Relaxed structures: amorphous B38C38N24 at 3.014 g/cm³

A learned potential made each cell by melting and quenching, and DFT then relaxed it at 0 K.

A cell of the glass, at a fixed density (B38C38N24), relaxed in r2SCAN+rVV10:
100
Lattice="8.7197 0 0 0 8.7197 0 0 0 8.7197" pbc="T T T"
N 5.748 1.573 0.143
B 2.748 1.795 0.243
B 2.964 4.982 0.185
B 1.082 6.753 0.27
B 6.191 7.128 0.279
B 7.2 0.77 0.35
B 0.933 1.201 0.49
C 6.722 5.748 0.548
C 2.447 7.765 0.509
B 0.624 4.095 0.627
N 1.619 5.315 0.659
C 4.869 7.848 0.74
C 1.462 2.805 0.894
B 5.629 4.563 0.867
N 4.068 4.999 1.109
B 5.807 1.828 1.662
B 7.742 5.947 1.734
N 0.324 6.864 1.651
N 7.01 0.784 1.883
C 3.128 1.797 1.851
N 0.705 0.662 2.014
N 8.353 4.458 2.012
C 2.092 2.818 2.143
C 6.037 3.424 2.085
B 1.454 5.829 2.107
C 2.778 7.908 2.057
B 4.407 8.365 2.176
C 4.449 1.326 2.399
B 3.732 5.359 2.445
B 8.212 1.303 2.499
B 0.586 7.98 2.548
B 2.179 0.621 2.609
N 6.885 6.754 2.652
C 2.722 6.545 2.758
C 7.328 3.666 2.878
C 0.704 4.801 2.947
B 6.697 8.213 2.969
B 4.877 3.24 3.092
C 1.483 3.568 3.343
C 5.855 6.461 3.427
N 3.973 4.321 3.545
C 5.165 7.761 3.473
C 7.96 2.324 3.595
C 4.631 1.915 3.843
N 2.242 0.894 4.101
C 7.331 4.608 4.131
N 0.371 8.003 4.108
C 8.67 5.332 4.167
C 2.71 6.534 4.198
B 2.607 4.039 4.348
C 0.409 2.908 4.366
B 7.532 8.352 4.443
C 6.087 5.462 4.471
C 7.072 1.471 4.609
C 5.687 1.387 4.68
B 3.345 1.695 4.743
B 4.9 4.577 4.724
C 4.436 8.146 4.681
B 1.219 0.235 4.815
C 8.483 4.102 5.028
C 2.407 5.439 5
C 3.286 7.497 5.027
B 0.009 6.666 5.12
B 1.341 2.164 5.394
N 2.663 2.924 5.445
C 4.882 0.482 5.585
N 7.381 7.415 5.702
N 4.82 3.936 5.999
B 6.34 6.256 5.957
B 7.472 1.568 6.115
C 1.076 0.837 6.245
B 8.51 4.746 6.426
B 2.223 5.877 6.473
C 0.65 6.073 6.52
C 2.834 7.427 6.46
B 3.403 3.425 6.656
N 7.065 5.151 6.72
B 3.631 0.995 6.782
N 7.02 2.659 6.833
B 6.19 3.88 6.825
C 8.48 0.678 6.936
N 5.087 6.34 6.923
C 4.793 0.017 7.003
C 2.282 0.181 6.962
B 4.57 4.996 7.207
C 4.144 7.387 7.201
B 7.935 7.926 7.199
N 3.067 4.812 7.419
N 3.649 2.278 7.642
N 0.08 6.701 7.752
B 7.985 2.804 7.87
N 8.512 4.092 8.125
B 7.656 5.468 8.08
B 4.951 2.596 8.241
N 5.38 3.969 8.17
B 5.542 0.186 8.306
N 8.412 1.438 8.353
N 6.966 8.194 8.351
C 2.117 0.361 8.504
C 3.796 7.49 8.679

A cell of the glass, at a fixed density (B38C38N24), relaxed in r2SCAN+rVV10:
100
Lattice="8.7197 0 0 0 8.7197 0 0 0 8.7197" pbc="T T T"
B 0.852 6.291 0.031
C 3.576 2.417 0.124
N 6.655 0.57 0.299
B 3.054 5.999 0.367
N 8.077 6.272 0.393
C 2.072 2.533 0.513
C 1.711 5.041 0.459
N 2.36 8.555 0.516
C 7.926 0.388 0.601
C 8.054 3.468 0.598
B 1.383 1.057 0.671
N 6.681 3.39 0.682
C 1.846 7.29 1.024
B 3.642 0.171 1.147
N 4.227 5.594 1.108
C 4.198 1.581 1.212
B 5.323 6.682 1.175
B 5.611 0.727 1.359
N 4.752 8.069 1.574
B 7.666 5.899 1.705
C 8.284 0.02 1.939
B 6.045 2.935 1.921
B 1.782 3.11 1.959
B 0.056 3.632 1.986
B 1.443 4.828 1.966
C 0.821 0.949 2.213
B 4.047 4.875 2.341
N 6.479 6.533 2.273
N 6.38 1.601 2.477
B 4.002 2.313 2.55
C 1.822 7.177 2.467
N 4.957 3.568 2.648
N 2.652 4.112 2.661
B 7.541 7.646 2.721
B 8.589 5.122 2.807
B 7.794 1.205 2.855
C 0.336 2.398 2.857
C 1.178 6.035 2.949
B 4.208 7.755 3.008
N 4.322 6.142 3.358
C 2.605 8.101 3.382
B 1.733 0.67 3.475
N 3.207 2.004 3.714
B 5.851 6.117 3.737
B 5.911 1.143 3.851
B 2.81 3.47 4.046
C 5.194 8.455 4.061
B 5.297 3.665 4.191
B 7.758 4.416 4.349
B 0.587 5.792 4.33
C 7.602 7.82 4.273
C 7.83 0.651 4.353
C 0.499 2.496 4.421
C 6.323 4.837 4.521
B 3.687 5.755 4.576
C 0.617 1.023 4.7
C 6.177 7.398 4.664
N 5.48 2.22 4.796
N 3.918 4.282 4.798
C 1.589 3.373 4.927
B 3.955 1.559 4.991
C 8.609 6.97 4.966
C 2.866 7.994 4.957
C 4.168 0.032 5.12
C 8.026 3.087 5.158
C 1.11 4.715 5.257
B 7.019 1.837 5.358
N 3.019 6.621 5.404
B 5.879 4.655 6.012
N 0.902 0.728 6.089
C 2.207 2.872 6.147
N 3.198 2.035 6.196
C 4.358 4.446 6.155
C 6.047 7.326 6.206
B 2.045 8.611 6.243
C 8.575 6.913 6.335
B 5.069 8.581 6.334
C 1.281 5.001 6.548
B 2.454 6.837 6.749
N 7.313 1.369 6.773
B 7.986 3.589 6.776
C 7.346 7.159 6.937
B 8.643 0.956 7.09
N 6.654 4.122 7.078
C 0.986 6.319 7.137
C 2.125 3.941 7.165
N 5.027 0.863 7.303
C 3.598 4.225 7.274
B 4.991 6.818 7.399
B 3.689 1.418 7.462
B 6.344 1.021 7.714
N 3.528 6.919 7.805
B 2.825 8.396 7.773
N 8.718 3.502 8.173
B 5.897 3.743 8.241
C 7.159 6.725 8.232
C 4.321 3.588 8.301
C 1.478 3.696 8.45
N 0.194 0.7 8.493
N 5.845 6.669 8.519

A cell of the glass, at a fixed density (B38C38N24), relaxed in r2SCAN+rVV10:
100
Lattice="8.7197 0 0 0 8.7197 0 0 0 8.7197" pbc="T T T"
N 5.281 6.642 0.182
N 8.231 7.966 0.282
B 5.512 8.174 0.321
B 2.673 3.278 0.381
N 2.133 7.692 0.382
B 0.363 2.35 0.588
C 1.201 3.847 0.69
C 3.159 5.003 0.739
B 6.626 6.066 0.672
C 6.372 4.5 0.994
N 4.275 8.693 0.98
B 0.806 7.731 1.101
B 4.186 6.277 1.189
B 7.044 8.249 1.243
N 0.694 6.13 1.332
C 3.347 7.631 1.339
B 7.501 2.044 1.416
N 2.676 1.927 1.506
C 1.771 5.046 1.539
B 4.057 1.223 1.578
B 1.337 1.391 1.606
B 7.387 3.698 1.786
N 7.073 6.852 2.045
N 7.271 0.782 2.144
B 3.512 2.982 2.138
N 0.922 0.073 2.226
N 4.789 2.327 2.151
B 5.475 4.765 2.325
B 8.39 6.036 2.461
N 4.821 6.067 2.57
N 8.169 4.477 2.695
C 2.187 4.888 2.941
C 3.074 7.643 2.931
B 8.49 0.688 3.05
B 5.985 6.972 3.14
N 2.962 3.853 3.191
B 1.642 8.113 3.392
N 0.402 2.134 3.504
N 5.428 8.366 3.498
B 6.556 0.604 3.603
B 5.31 2.64 3.582
B 0.094 3.624 3.567
N 5.579 4.116 3.557
B 3.827 6.426 3.574
N 0.524 6.666 3.615
C 4.075 8.632 3.582
N 6.473 1.963 4.131
B 1.484 5.609 4.162
C 3.444 0.936 4.256
N 7.896 8.637 4.309
B 6.435 4.844 4.434
N 6.634 6.341 4.444
C 1.274 1.891 4.478
C 1.954 0.588 4.565
C 3.161 3.468 4.584
B 8.173 7.033 4.592
C 4.097 2.21 4.655
N 0.808 4.221 4.708
B 7.162 2.67 5.124
C 3.771 6.121 5.149
C 1.742 3.155 5.163
N 7.156 4.111 5.387
C 2.316 6.251 5.357
C 3.721 4.581 5.475
B 7.7 0.494 5.647
N 8.032 1.877 5.931
B 8.501 4.761 5.87
B 6.21 6.586 5.906
C 8.594 6.478 6.013
C 4.589 2.308 6.141
B 1.942 8.703 6.05
C 4.717 6.782 6.208
B 4.724 3.823 6.343
B 1.406 6.904 6.36
C 1.82 3.405 6.668
C 4.555 8.152 6.684
B 2.762 4.618 6.777
C 7.125 8.424 6.831
C 3.359 0.203 6.892
C 7.423 6.874 6.887
C 0.337 3.868 7.101
C 3.74 1.651 7.164
B 8.251 2.544 7.177
C 5.694 0.104 7.255
N 0.971 0.503 7.35
C 5.373 1.577 7.303
C 5.238 4.483 7.565
C 2.635 2.497 7.73
B 4.661 5.934 7.7
B 2.157 8.293 7.753
B 8.166 0.274 7.909
B 1.379 1.683 8.049
C 3.077 5.489 8.007
B 1.889 6.508 8.04
C 6.259 2.406 8.183
C 0.548 4.507 8.366
C 7.79 6.602 8.371
C 7.634 1.792 8.479
C 5.899 3.773 8.524
C 0.351 5.873 8.626

A cell of the glass, at a fixed density (B38C38N24), relaxed in r2SCAN+rVV10:
100
Lattice="8.7197 0 0 0 8.7197 0 0 0 8.7197" pbc="T T T"
N 6.406 2.887 0.184
B 7.86 2.652 0.292
N 0.098 3.616 0.66
B 6.804 5.693 0.703
C 8.013 0.235 0.977
B 2.277 7.118 0.969
B 1.467 2.813 1.065
C 2.482 5.524 1.072
N 4.316 3.532 1.287
B 4.021 5.045 1.288
C 0.619 0.093 1.402
C 1.6 1.154 1.415
B 8.637 6.492 1.437
B 5.848 3.294 1.507
C 6.919 8.19 1.491
N 7.164 6.868 1.823
N 0.946 7.537 1.83
N 5.623 8.553 1.82
N 6.689 4.505 1.861
C 2.862 0.704 2.015
B 8.162 4.079 2.071
C 3.181 8.009 2.088
B 4.612 7.482 2.195
N 2.03 3.508 2.383
C 1.741 5.049 2.361
C 0.248 5.336 2.4
C 4.691 5.87 2.401
B 5.203 1.09 2.471
N 3.807 1.553 2.53
B 3.553 3.143 2.6
N 6.236 2.101 2.756
N 8.455 2.914 2.993
C 5.986 5.234 2.975
B 2.024 7.399 3.033
B 7.719 1.699 3.119
B 1.12 2.863 3.335
C 6.901 6.4 3.311
C 2.277 5.856 3.488
C 3.752 5.591 3.636
C 8.272 5.894 3.615
N 8.349 0.536 3.762
C 4.024 4.101 3.907
B 1.005 0.67 4.146
B 6.288 2.879 4.095
C 5.587 4.246 4.152
B 5.995 7.318 4.365
N 1.884 8.285 4.441
C 1.61 2.046 4.503
B 4.421 6.739 4.471
N 6.198 0.077 4.79
C 1.56 5.714 4.831
C 0.098 5.834 4.813
B 7.675 0.27 5.142
C 2.938 2.375 5.089
B 3.185 8.688 5.077
B 5.507 1.188 5.348
C 3.214 3.789 5.306
C 3.838 1.319 5.445
B 0.416 2.455 5.441
N 3.557 7.372 5.519
C 6.712 2.459 5.565
C 5.821 4.718 5.631
B 2.019 7.072 5.563
N 7.93 1.686 5.83
C 1.914 4.573 5.767
C 6.536 6.049 5.851
C 8.071 5.83 6.085
C 0.753 3.655 6.244
B 4.321 4.303 6.345
C 6.744 3.752 6.431
C 5.894 7.026 6.636
C 8.195 4.397 6.742
B 4.335 6.983 6.718
C 8.002 8.255 6.713
B 4.456 1.644 6.991
B 2.199 5.478 7.06
N 3.752 5.477 7.091
N 1.59 6.93 7.053
B 8.687 6.895 7.105
C 6.556 8.142 7.08
B 8.52 0.907 7.207
N 1.271 1.319 7.328
B 1.464 2.714 7.352
N 4.571 3.153 7.401
C 5.727 0.58 7.521
B 5.891 3.806 7.799
B 2.202 0.57 8.128
C 3.903 7.508 8.15
B 8.647 4.738 8.241
B 4.518 6.046 8.209
C 2.359 7.714 8.185
B 4.51 0.151 8.305
N 3.559 1.266 8.317
B 6.468 1.508 8.367
N 2.273 3.269 8.515
N 5.678 5.3 8.529
B 3.708 2.827 8.628
B 2.064 4.747 8.56
C 7.881 1.229 8.676
N 8.279 6.07 8.694

A cell of the glass, at a fixed density (B38C38N24), relaxed in r2SCAN+rVV10:
100
Lattice="8.7197 0 0 0 8.7197 0 0 0 8.7197" pbc="T T T"
N 1.782 8.496 0.096
C 5.96 0.297 0.176
C 3.921 1.692 0.212
B 1.071 2.263 0.259
C 3.282 3.269 0.311
C 6.909 3.451 0.393
B 4.439 4.509 0.449
C 8.545 1.427 0.537
N 0.325 4.974 0.733
C 4.333 7.394 0.927
B 0.485 0.1 1.06
B 0.638 6.279 1.109
N 8.431 7.454 1.082
C 2.092 2.803 1.184
N 5.811 4.063 1.15
B 7.581 2.386 1.278
B 6.083 5.601 1.328
C 4.446 6.059 1.354
B 2.296 7.99 1.407
N 1.903 6.618 1.593
C 6.155 0.555 1.725
B 0.991 3.979 1.739
C 3.873 1.222 1.758
C 3.759 8.391 1.889
B 5.317 3.188 2.195
C 5.247 1.595 2.389
C 2.664 2.101 2.39
B 2.629 5.762 2.361
B 7.603 7.251 2.41
N 1.204 0.095 2.478
N 6.77 6.01 2.538
N 6.773 8.534 2.605
N 2.065 4.544 2.742
C 7.506 2.683 2.837
C 8.599 3.496 2.845
N 3.952 6.157 2.829
B 1.458 1.387 3.117
N 4.482 3.809 3.112
B 3.114 3.354 3.233
B 4.22 7.615 3.189
N 8.62 7.184 3.55
C 1.006 7.87 3.472
B 4.587 5.108 3.633
B 6.612 5.495 3.86
C 5.629 1.558 3.988
B 6.31 0.045 4.112
C 6.766 2.357 4.08
C 0.162 4.058 4.167
B 1.619 4.491 4.188
N 5.141 7.837 4.246
C 1.998 7.56 4.428
C 0.816 1.646 4.584
C 7.882 5.117 4.617
N 5.363 5.438 4.729
C 2.62 3.517 4.812
C 8.589 6.409 4.779
B 2.295 1.992 4.921
N 3.338 1.094 5.063
B 3.159 8.386 5.067
C 0.09 2.915 5.158
B 1.44 6.357 5.171
C 7.341 2.775 5.411
B 5.093 6.811 5.403
N 7.438 8.664 5.372
B 0.042 0.614 5.476
B 4.699 1.613 5.494
C 3.508 3.825 5.791
B 7.417 4.367 5.845
B 7.742 7.183 5.954
N 4.597 3.086 6.068
C 3.678 7.504 6.265
N 6.245 6.975 6.391
C 1.937 5.735 6.631
B 6.415 8.521 6.639
C 2.354 7.091 6.705
C 5.144 0.749 6.797
B 0.133 3.196 6.76
N 0.606 0.548 6.858
N 7.494 2.25 6.947
B 3.189 4.795 6.935
C 5.294 3.7 7.073
N 8.211 4.567 7.096
B 0.474 5.653 7.147
B 1.803 1.42 7.176
N 8.645 7.007 7.336
C 4.112 8.476 7.328
B 1.192 7.953 7.44
C 1.414 2.872 7.56
C 4.681 4.946 7.592
B 5.67 6.333 7.714
B 8.087 1.036 7.768
B 6.317 2.752 7.84
C 2.577 3.634 7.809
N 7.077 8.603 8.038
B 2.985 0.697 8.051
C 5.314 1.486 8.181
C 4.925 7.719 8.413
B 7.679 7.253 8.516
B 7.757 4.697 8.642
N 6.797 5.995 8.719
